Relaxed point defects in HoNi2Al5 (Immm)

Each is one defect in a periodic cell, named by the atoms that it adds and removes. Nearby atoms may have rearranged, and its site needn't be the most stable one. Unless it was free, the lattice is the bulk crystal's, which may come from another functional.

One interstitial Si atom (Al40Ho8Ni16Si), relaxed in r2SCAN with the lattice free:
65
Lattice="-7.8376 7.1604 0 0 -7.1603 9.2739 15.6753 -14.3206 18.5478" pbc="T T T"
Al -5.889 4.905 1.476
Ni -1.942 0.003 2.341
Ni -3.912 3.551 2.28
Al -3.924 1.308 3.101
Al -0.024 -1.38 3.172
Ho -5.889 3.502 4.516
Al -1.971 -0.02 4.635
Al -0.086 -1.366 6.094
Al -3.958 1.307 6.064
Ni -0.034 -3.634 6.931
Ni 3.93 -3.634 6.931
Ni -1.999 0.003 6.929
Al 1.948 -2.465 7.32
Al 1.948 -5.015 7.801
Al -1.944 -2.222 7.814
Al -3.886 -3.564 9.272
Al 0.175 -3.294 9.272
Ho -3.964 -0.096 9.272
Al 1.948 -5.015 10.743
Al -1.944 -2.222 10.731
Al -1.871 -4.891 10.775
Al 1.948 -2.465 11.225
Ni 5.839 -7.157 11.615
Ni -0.034 -3.634 11.614
Ni 3.93 -3.634 11.614
Ni 1.948 -7.22 11.673
Al 3.92 -8.541 12.446
Al 7.752 -8.527 12.451
Al 0.017 -5.853 12.48
Al 3.879 -5.853 12.48
Al 5.867 -7.18 13.909
Ho -1.971 -3.652 13.909
Ho 9.786 -10.819 14.028
Al 1.948 -7.205 14.002
Al 3.982 -8.527 15.368
Al 7.814 -8.541 15.373
Al -0.017 -5.853 15.443
Al 3.913 -5.853 15.443
Ni 5.896 -7.157 16.203
Ni 7.809 -10.769 16.264
Ni 11.763 -10.769 16.264
Ni 1.948 -7.233 16.376
Al 5.767 -12.052 17.043
Al 9.786 -12.075 17.102
Al 5.84 -9.382 17.088
Al 9.786 -9.416 17.069
Ho 7.51 -13.918 18.546
Ho 12.062 -13.918 18.546
Al 7.782 -10.724 18.546
Al 3.721 -10.454 18.546
Si 1.948 -8.209 18.546
Ho 7.86 -7.256 18.546
Al 5.767 -12.052 20.049
Al 9.786 -12.075 19.99
Al 5.84 -9.382 20.004
Ni 9.786 -14.394 20.716
Ni 7.809 -10.769 20.828
Al 7.821 -13.013 21.649
Al 11.82 -15.687 21.724
Al 9.786 -14.365 23.09
Ho 5.867 -10.812 23.183
Al 11.758 -15.701 24.647
Al 7.855 -13.013 24.612
Ni 9.786 -14.38 25.419
Al 13.805 -19.212 26.317
